Relaxed structures: amorphous Al58Hf31Ti11 oxide

A learned potential made each cell by melting and quenching, and DFT then relaxed it at 0 K.

A cell of the glass, with its volume free (Al22Hf12O65Ti4), relaxed in r2SCAN+rVV10:
103
Lattice="10.3473 0 0 0 10.3473 0 0 0 10.3473" pbc="T T T"
Al 3.329 3.87 0.161
Al 2.747 1.025 0.255
O 9.52 7.585 0.425
Hf 5.938 1.299 0.605
O 7.927 1.394 0.64
O 10.032 2.422 0.568
O 9.361 4.836 0.597
O 2.068 7.807 0.722
O 6.536 3.502 0.945
O 4.762 7.499 0.937
Al 0.428 8.633 1.084
O 2.373 2.694 1.218
O 4.132 5.024 1.333
Al 8.727 6.308 1.345
O 9.946 10.243 1.313
O 6.943 6.268 1.402
Hf 0.705 4.021 1.639
O 2.54 0.222 1.876
Ti 3.163 6.849 1.869
O 5.672 10.032 1.87
O 1.561 5.948 2.339
Hf 9.116 1.449 2.4
O 4.861 2.128 2.418
Hf 6.115 8.046 2.525
Hf 5.67 4.274 2.627
O 8.052 8.417 2.745
O 9.442 3.366 2.819
O 0.628 8.487 2.847
O 9.383 5.96 2.976
Hf 2.81 1.981 3.126
O 0.751 1.536 3.187
O 3.313 8.016 3.193
O 7.301 1.237 3.35
O 1.981 3.807 3.445
Al 2.368 9.507 3.369
Al 5.542 0.621 3.451
O 5.402 6.271 3.563
Al 0.53 6.764 3.617
Al 9.366 8.973 3.776
O 7.15 4.086 3.982
O 3.79 0.282 4.104
O 6.021 9.271 4.274
O 9.224 0.314 4.438
O 4.69 3.893 4.423
Hf 9.074 4.501 4.442
O 1.343 9.991 4.778
Al 0.537 1.27 4.949
O 0.672 5.539 4.946
O 9.868 7.738 4.85
O 5.729 1.496 5.144
Al 7.602 0.95 5.19
Al 4.904 5.653 5.223
O 2.412 2.002 5.259
O 10.325 3.132 5.426
Al 6.217 3.289 5.379
Hf 1.986 4.03 5.465
O 7.909 2.582 5.973
O 3.337 5.365 6.023
O 1.982 7.756 5.956
Ti 6.07 8.728 6.007
Ti 4.011 0.863 6.097
O 8.716 5.409 6.194
O 4.847 7.247 6.162
O 7.471 7.71 6.197
O 6.058 4.773 6.401
Al 1.379 9.323 6.389
Hf 10.279 6.812 6.587
O 7.34 10.337 6.67
O 0.185 1.17 6.761
Al 9.407 2.632 7.038
Al 3.096 6.87 6.951
O 2.508 0.147 7.144
O 4.341 2.289 7.119
O 4.851 9.766 7.068
Hf 7.27 6.141 7.445
O 0.093 8.691 7.398
O 1.842 3.306 7.527
Al 1.635 1.569 7.706
O 1.442 5.966 7.698
O 9.704 3.939 8.283
O 9.012 6.849 8.255
Al 7.427 0.532 8.385
O 3.402 7.802 8.456
O 8.845 1.739 8.575
Al 4.985 2.975 8.567
Al 1.008 4.511 8.56
O 5.966 7.42 8.76
Al 4.865 9.043 8.8
O 6.552 2.295 8.91
Al 9.577 8.322 9.01
O 4.413 4.546 9.172
O 7.153 5.022 9.165
O 8.653 9.791 9.193
O 1.392 1.292 9.422
O 6.075 10.226 9.413
Al 2.388 8.648 9.577
O 0.719 9.241 9.706
O 3.533 9.938 9.792
Ti 9.923 0.695 9.943
Hf 8.276 3.38 9.921
O 4.121 2.189 10.005
Hf 5.63 5.971 10.149
O 1.711 4.562 10.158

A cell of the glass, with its volume free (Al22Hf11O63Ti4), relaxed in r2SCAN+rVV10:
100
Lattice="10.3374 0 0 0 10.3374 0 0 0 10.3374" pbc="T T T"
O 1.366 3.829 0.042
Al 4.149 9.284 0.046
Al 1.744 2.026 0.112
Hf 9.642 9.858 0.213
O 4.383 7.528 0.289
O 8.023 0.81 0.496
Al 6.259 1.063 0.548
O 4.576 1.768 0.573
Al 2.345 5.235 0.625
O 6.685 6.092 0.596
O 10.07 6.097 0.619
O 3.904 4.402 0.755
Hf 8.369 6.913 1.422
Al 8.972 2.145 1.464
Al 0.839 7.671 1.528
O 3.555 9.947 1.549
Al 5.474 7.117 1.597
O 2.292 1.899 1.749
O 10.071 0.736 1.883
O 6.896 8.241 1.91
O 1.868 6.305 2.029
O 9.596 8.423 2.015
Al 4.011 1.306 2.216
O 5.948 0.629 2.395
O 10.065 3.317 2.437
O 7.68 2.737 2.53
Al 4.216 4.264 2.533
O 1.459 8.935 2.627
O 5.027 5.829 2.771
Al 1.285 2.698 2.96
O 2.472 4.055 3.014
O 8.286 5.697 3.002
O 4.797 8.334 2.987
O 4.888 2.791 3.066
Ti 3.121 9.255 3.291
Ti 6.68 9.356 3.336
Al 6.416 2.033 3.612
O 8.201 10.135 3.61
Hf 10.267 9.985 3.713
O 3.487 0.656 3.882
Hf 8.754 4.059 3.885
Hf 1.92 5.682 4.079
O 0.91 1.535 4.22
O 2.909 7.508 4.329
O 6.843 7.788 4.531
Hf 4.935 6.925 4.569
O 0.362 4.491 4.715
O 3.719 5.199 4.888
O 9.854 8.16 4.888
O 7.343 2.967 4.972
O 1.731 9.666 4.989
O 5.923 0.965 5.051
Al 2.322 1.112 5.316
O 4.632 8.736 5.649
O 9.477 0.127 5.84
O 8.677 5.483 5.791
Al 7.494 6.783 5.831
O 2.835 2.763 5.946
O 1.356 6.493 5.944
O 5.982 5.861 6.026
Al 4.998 0.005 6.23
Hf 2.687 8.314 6.258
Al 6.766 1.976 6.417
Ti 0.038 5.365 6.475
Ti 9.683 8.774 6.499
Hf 4.397 4.573 6.68
O 3.276 0.197 6.753
O 8.055 7.997 7
O 1.021 1.33 7.25
O 3.633 6.772 7.235
Al 9.605 1.071 7.334
O 5.522 2.994 7.253
O 6.338 0.273 7.363
O 8.283 2.241 7.462
Al 1.98 2.896 7.483
O 0.443 3.912 7.628
O 1.098 8.781 7.552
O 3.102 4.133 8.121
O 10.333 6.411 8.16
Al 2.119 0.22 8.339
O 9.085 10.082 8.404
O 5.999 7.455 8.563
Hf 7.129 9.13 8.619
O 8.05 4.862 8.795
O 5.153 5.156 8.815
Al 4.176 6.774 8.94
Al 1.238 7.527 8.882
O 2.828 1.9 8.968
Al 7.876 3.074 8.969
O 3.123 9.187 8.97
Al 6.693 5.932 9.192
Hf 4.518 3.186 9.445
Hf 10.101 4.768 9.485
O 2.397 6.341 9.558
O 0.882 0.653 9.757
O 6.447 2.589 9.757
O 8.323 8.276 10.026
O 5.772 9.9 10
O 9.197 3.024 10.156
O 0.814 8.419 10.292

A cell of the glass, with its volume free (Al22Hf12O65Ti4), relaxed in r2SCAN+rVV10:
103
Lattice="10.605 0 0 0 10.605 0 0 0 10.605" pbc="T T T"
O 2.001 1.834 0.233
O 4.639 5.968 0.327
O 7.615 6.535 0.448
O 10.142 0.421 0.657
O 10.283 4.499 0.705
O 4.329 8.693 0.662
O 5.304 3.158 0.946
Ti 5.938 7.338 0.868
O 6.658 10.441 0.912
Al 8.407 10.466 0.929
O 7.876 3.719 1.188
Hf 0.355 8.844 1.167
Hf 9.528 2.532 1.298
O 2.822 3.799 1.289
Hf 1.324 5.358 1.553
O 8.972 9.018 1.75
Hf 4.893 10.247 1.844
Al 2.198 2.243 2.023
Al 7.808 5.299 2.011
O 8.271 1.249 2.18
Hf 4.587 4.661 2.158
O 1.157 7.362 2.19
O 6.147 5.809 2.337
O 6.318 8.329 2.395
O 3.24 0.836 2.459
O 0.453 2.51 2.577
O 3.035 5.837 2.792
O 8.93 6.363 2.894
O 0.813 9.948 2.985
Hf 8.246 8.18 3.419
O 3.996 9.102 3.376
O 6 10.577 3.641
Al 7.528 0.825 3.721
O 8.032 4.275 3.681
O 2.417 2.897 3.832
O 0.63 5.452 3.805
O 5.143 3.583 3.915
Ti 1.869 6.844 3.953
Hf 2.563 10.32 4.105
O 8.657 10.194 4.172
Al 9.497 5.145 4.296
Al 0.759 2.553 4.363
Al 5.433 9.045 4.448
Al 10.364 9.911 4.527
O 9.905 8.079 4.634
Al 3.866 2.719 4.764
Al 6.746 3.883 4.849
O 1.895 8.563 4.839
O 7.239 2.032 4.933
O 0.829 0.863 4.957
O 6.852 8.1 4.998
O 10.168 3.548 5.182
O 3.23 6.53 5.2
O 3.812 1.072 5.324
O 6.008 5.534 5.483
O 8.742 5.898 5.718
Al 4.327 5.434 5.991
O 4.528 9.166 5.988
O 3.625 3.794 6.166
Ti 7.354 6.787 6.314
Al 10.13 8.068 6.436
O 10.358 9.818 6.353
Al 7.277 1.865 6.689
O 6.832 3.576 6.729
Hf 2.774 7.937 6.781
Al 0.864 0.451 6.938
O 1.18 2.341 6.948
Al 10.191 3.215 6.931
O 0.967 7.233 6.887
O 2.395 10.121 6.992
Ti 4.242 0.172 7.058
O 8.948 1.887 7.327
O 6.198 0.66 7.414
O 8.64 7.919 7.388
Al 2.693 3.068 7.5
O 4.028 6.243 7.493
O 10.353 4.498 8.04
O 6.859 6.288 8.026
O 3.628 1.728 8.162
Al 6.699 4.552 8.19
O 0.217 0.504 8.613
O 4.443 9.825 8.646
O 2.784 4.042 8.947
O 2.844 7.868 8.875
Al 9.087 1.094 8.976
O 5.487 3.727 9.179
O 7.961 4.283 9.359
Hf 3.35 5.963 9.397
Hf 8.292 7.761 9.402
Hf 6.213 10.507 9.512
Al 9.709 4.225 9.591
O 8.361 10.047 9.551
O 7.388 1.674 9.754
O 9.861 2.463 9.914
O 6.441 8.419 9.867
Al 3.331 9.179 9.896
Hf 3.861 2.61 10.128
Al 0.943 0.648 10.175
O 10.049 7.901 10.248
Al 6.802 3.26 10.43
O 1.748 6.114 10.489
O 4.57 0.751 10.589
O 1.806 9.757 10.59

A cell of the glass, with its volume free (Al22Hf12O65Ti4), relaxed in r2SCAN+rVV10:
103
Lattice="10.7029 0 0 0 10.7029 0 0 0 10.7029" pbc="T T T"
O 6.74 0.808 0.143
O 8.128 3.165 0.055
O 5.324 3.856 0.234
O 3.849 9.872 0.157
Al 6.561 2.582 0.483
O 7.216 6.099 0.525
O 1.649 7.076 0.49
Al 10.116 0.202 0.676
O 1.055 10.123 0.689
Hf 8.709 4.952 1.011
Al 4.811 8.689 1.007
O 4.57 6.914 1.182
Al 1.683 8.627 1.376
O 8.696 10.161 1.421
O 10.647 4.253 1.459
Al 1.146 2.907 1.647
O 10.517 1.583 1.722
O 2.39 4.38 1.747
O 3.052 1.735 1.752
Hf 4.158 3.559 1.906
Ti 7.228 0.258 1.95
Hf 0.912 5.924 2.141
O 9.587 6.434 2.12
O 6.322 2.153 2.2
O 6.058 9.431 2.169
O 3.247 8.607 2.274
O 7.707 4.282 2.73
O 0.736 8.043 2.73
Al 3.999 6.729 2.805
O 4.926 5.198 2.98
O 8.227 1.11 3.348
O 7.487 7.203 3.442
O 1.357 2.45 3.541
O 2.505 6.211 3.521
Al 2.977 1.561 3.711
Al 7.531 2.73 3.684
O 4.189 2.865 3.739
Al 6.405 8.524 3.678
O 3.777 0.071 3.936
Hf 10.269 1.487 3.855
Al 9.258 6.797 3.855
O 0.311 10.45 3.941
Hf 6.609 5.437 4.03
O 4.818 7.813 4.006
Al 3.54 9.129 3.97
O 0.097 5.663 4.201
Al 0.661 8.847 4.29
O 9.182 3.118 4.622
O 6.405 3.464 4.976
O 9.997 7.995 5.029
O 6.908 9.423 5.02
O 8.418 5.643 5.076
O 2.263 8.617 5.076
Al 4.522 3.226 5.414
Al 9.823 4.584 5.45
Hf 1.907 5.72 5.352
O 3.026 2.033 5.616
O 3.674 4.801 5.843
O 6.061 6.047 5.908
O 7.38 1.168 6.017
O 0.807 4.148 5.988
O 0.215 1.446 6.086
Al 1.497 2.603 6.217
Ti 7.331 10.199 6.546
Al 6.951 2.636 6.88
O 2.288 6.858 6.91
O 5.137 2.559 6.999
Ti 7.578 5.941 7.018
O 9.886 5.87 6.973
Al 2.512 8.794 7.001
Hf 9.962 8.1 7.102
O 0.79 9.452 7.056
O 3.529 10.428 7.122
O 4.545 8.186 7.174
O 9.061 10.009 7.196
O 8.019 4.04 7.304
Hf 4.438 6.247 7.268
O 7.992 7.648 7.363
Ti 3.644 1.468 7.595
O 2.267 2.785 7.838
Hf 10.611 0.542 7.882
O 6.504 10.234 8.281
O 6.179 5.782 8.356
O 7.55 2.018 8.517
O 10.316 2.693 8.582
Al 10.409 5.751 8.662
O 0.2 7.419 8.805
O 1.539 0.548 8.932
O 2.692 8.537 8.856
Hf 4.557 9.483 8.872
Al 8.685 3.37 8.988
Al 1.187 3.342 9.133
O 1.244 5.1 9.13
O 3.704 6.072 9.164
Al 7.625 0.471 9.348
O 4.165 1.049 9.281
Al 2.03 6.895 9.376
O 9.169 5.035 9.594
O 9.396 0.268 9.698
O 5.572 8.202 10.068
Hf 5.544 6.081 10.289
Hf 2.562 0.725 10.642
O 1.62 2.585 10.621

A cell of the glass, with its volume free (Al22Hf12O65Ti4), relaxed in r2SCAN+rVV10:
103
Lattice="10.5282 0 0 0 10.5282 0 0 0 10.5282" pbc="T T T"
Hf 5.421 8.688 0.069
O 10.444 4.112 0.164
O 9.992 0.611 0.479
Hf 7.849 0.798 0.547
Al 0.229 2.354 0.45
O 6.582 2.388 0.484
O 7.976 4.824 0.47
O 2.805 5.102 0.598
Al 4.478 5.434 0.819
O 10.137 7.628 0.793
Hf 1.715 8.717 0.849
O 3.608 9.341 0.909
Al 5.005 1.765 1.257
Hf 0.946 5.618 1.335
O 6.095 0.426 1.86
O 1.074 1.95 1.945
O 8.334 9.761 1.943
O 7.865 6.903 2.045
O 8.871 1.961 2.076
Al 9.114 8.156 2.112
O 4.541 3.327 2.201
Al 8.27 5.173 2.177
O 5.486 5.803 2.209
O 1.769 7.231 2.247
O 5.552 8.48 2.176
Al 10.305 0.612 2.296
O 3.685 1.006 2.273
O 0.836 9.665 2.353
Al 4.212 9.845 2.594
O 9.935 5.237 2.747
O 1.784 4.43 2.758
Hf 2.663 2.559 3.102
O 7.332 3.939 3.112
Al 6.464 7.217 3.084
Al 5.585 4.319 3.234
Al 6.93 10.04 3.206
O 9.888 7.868 3.714
O 3.073 9.053 3.819
Ti 1.282 8.285 3.907
O 9.867 0.684 3.98
Hf 8.606 2.445 4.096
O 7.346 8.553 4.059
O 5.253 10.057 4.176
O 7.201 0.973 4.311
Hf 0.707 4.881 4.441
O 7.212 6.229 4.49
O 10.481 3.108 4.562
O 2.293 1.358 4.676
O 5.011 5.059 4.725
O 1.91 6.731 4.756
O 4.696 2.307 4.947
Al 8.535 7.464 4.918
O 2.713 3.916 4.986
Al 4.107 9.156 5.26
Ti 5.698 0.98 5.436
O 0.844 9.353 5.414
O 9.634 5.936 5.541
Hf 0.477 0.986 5.626
O 7.377 3.598 5.885
Hf 3.331 5.731 5.94
Al 3.124 2.412 5.996
Ti 6.494 5.21 5.951
O 4.462 7.612 5.984
O 9.16 1.75 6.114
O 4.328 10.459 6.44
O 8.783 8.291 6.49
O 1.337 5.077 6.578
O 1.542 2.3 6.829
Al 10.383 8.952 6.881
O 6.966 6.662 7.122
O 6.469 1.115 7.243
O 5.003 5.152 7.158
Ti 10.382 5.865 7.177
O 0.091 0.054 7.438
Hf 8.04 2.356 7.539
O 4.055 2.3 7.606
O 0.538 7.531 7.658
O 3.13 6.515 7.863
Hf 5.092 7.133 7.987
O 10.043 4.072 8.076
Al 1.067 3.18 8.228
Al 8.07 7.733 8.172
Hf 4.9 0.468 8.442
O 7.603 3.953 8.737
O 4.454 9.051 8.718
O 2.449 4.116 8.869
O 9.236 6.379 8.866
O 9.157 8.977 8.936
O 8.623 1.284 9.146
Al 3.912 3.176 9.133
Al 10.294 0.211 9.196
O 6.667 7.71 9.315
O 0.785 1.876 9.382
Al 2.73 5.869 9.438
Al 9.105 4.707 9.548
Al 10.444 7.81 9.482
O 0.949 9.39 9.701
O 6.302 10.388 9.874
O 5.043 4.316 10.014
O 1.367 6.784 10.046
O 4.236 1.693 10.074
O 4.38 6.815 10.143
Al 6.721 3.896 10.227

A cell of the glass, with its volume free (Al22Hf11O65Ti5), relaxed in r2SCAN+rVV10:
103
Lattice="10.4729 0 0 0 10.4729 0 0 0 10.4729" pbc="T T T"
O 9.861 6.171 0.015
Al 10.022 10.261 0.156
Hf 7.489 1.513 0.427
O 0.919 1.001 0.517
Hf 5.954 4.676 0.483
O 3.471 9.101 0.49
O 7.415 7.28 0.766
O 4.211 5.696 0.894
O 3.575 1.282 1.029
O 9.686 3.437 1.006
O 0.729 9.135 1.036
O 5.543 2.799 1.212
O 8.661 10.415 1.269
Al 6.455 8.853 1.398
Ti 2.257 10.364 1.408
Hf 1.004 2.704 1.637
Hf 3.255 7.329 1.615
Ti 8.903 6.342 1.667
O 6.175 0.182 1.771
O 7.533 4.918 1.922
Al 4.989 1.396 2.066
O 5.117 7.964 2.155
O 1.512 6.731 2.366
O 7.786 2.02 2.481
O 9.43 7.733 2.497
Ti 8.692 3.613 2.789
Al 0.542 8.466 2.788
O 1.908 1.322 2.925
O 2.095 3.986 2.855
O 2.371 9.12 2.869
O 9.922 5.177 3.026
O 7.213 8.758 3.062
Hf 8.192 0.016 3.237
O 10.202 2.54 3.344
Al 1.166 5.44 3.488
O 4.407 1.673 3.643
O 10.128 10.144 3.563
Al 3.02 2.795 3.84
O 3.651 7.156 4.123
Hf 5.732 7.866 4.102
O 5.948 5.89 4.407
O 7.99 3.941 4.547
O 4.245 4.055 4.504
O 0.822 7.85 4.501
Al 2.533 8.669 4.649
Hf 0.505 1.188 4.736
O 4.528 9.521 4.699
O 6.86 0.386 4.787
Al 5.131 0.842 4.98
O 1.945 5.348 5.179
Ti 3.826 5.629 5.222
O 2.119 2.379 5.262
Ti 6.226 4.27 5.404
O 1.656 10.135 5.354
O 8.386 8.246 5.465
O 5.995 2.449 5.739
Al 10.007 7.636 5.688
O 9.205 1.119 5.942
Al 9.005 4.528 5.869
O 10.031 5.905 6.01
Al 7.408 1.28 6.276
O 5.697 7.964 6.313
O 10.374 3.473 6.357
O 2.861 8.387 6.445
O 4.23 0.666 6.512
Al 4.381 9.261 6.569
Al 1.047 4.891 6.725
O 4.994 5.305 6.669
O 7.51 4.779 6.809
Al 7.336 8.602 6.751
Al 1.457 9.508 7.055
Hf 2.781 1.976 7.211
O 0.101 8.355 7.203
O 6.989 10.255 7.346
O 1.015 0.926 7.408
O 7.777 2.378 7.629
O 2.475 3.982 7.56
Hf 9.747 2.003 7.833
Al 5.777 6.45 7.881
O 7.31 7.531 8.154
O 1.108 5.873 8.255
O 4.57 9.344 8.35
Al 7.634 3.994 8.495
O 9.495 3.917 8.696
O 4.22 6.8 8.718
O 1.872 9.098 8.765
Al 5.954 10.249 8.81
O 3.197 1.519 8.987
O 6.534 5.339 9.097
Hf 0.551 7.595 9.178
Al 3.418 8.368 9.297
Hf 2.93 5.16 9.362
O 9.154 1.052 9.554
O 5.861 1.285 9.61
O 4.424 3.837 9.632
O 9.431 8.792 9.642
Al 7.852 8.061 9.726
Al 4.359 2.134 10.088
O 7.418 3.359 10.144
Al 10.275 4.479 10.14
O 6.695 9.339 10.112
O 2.27 7.023 10.213
O 1.505 4.072 10.47
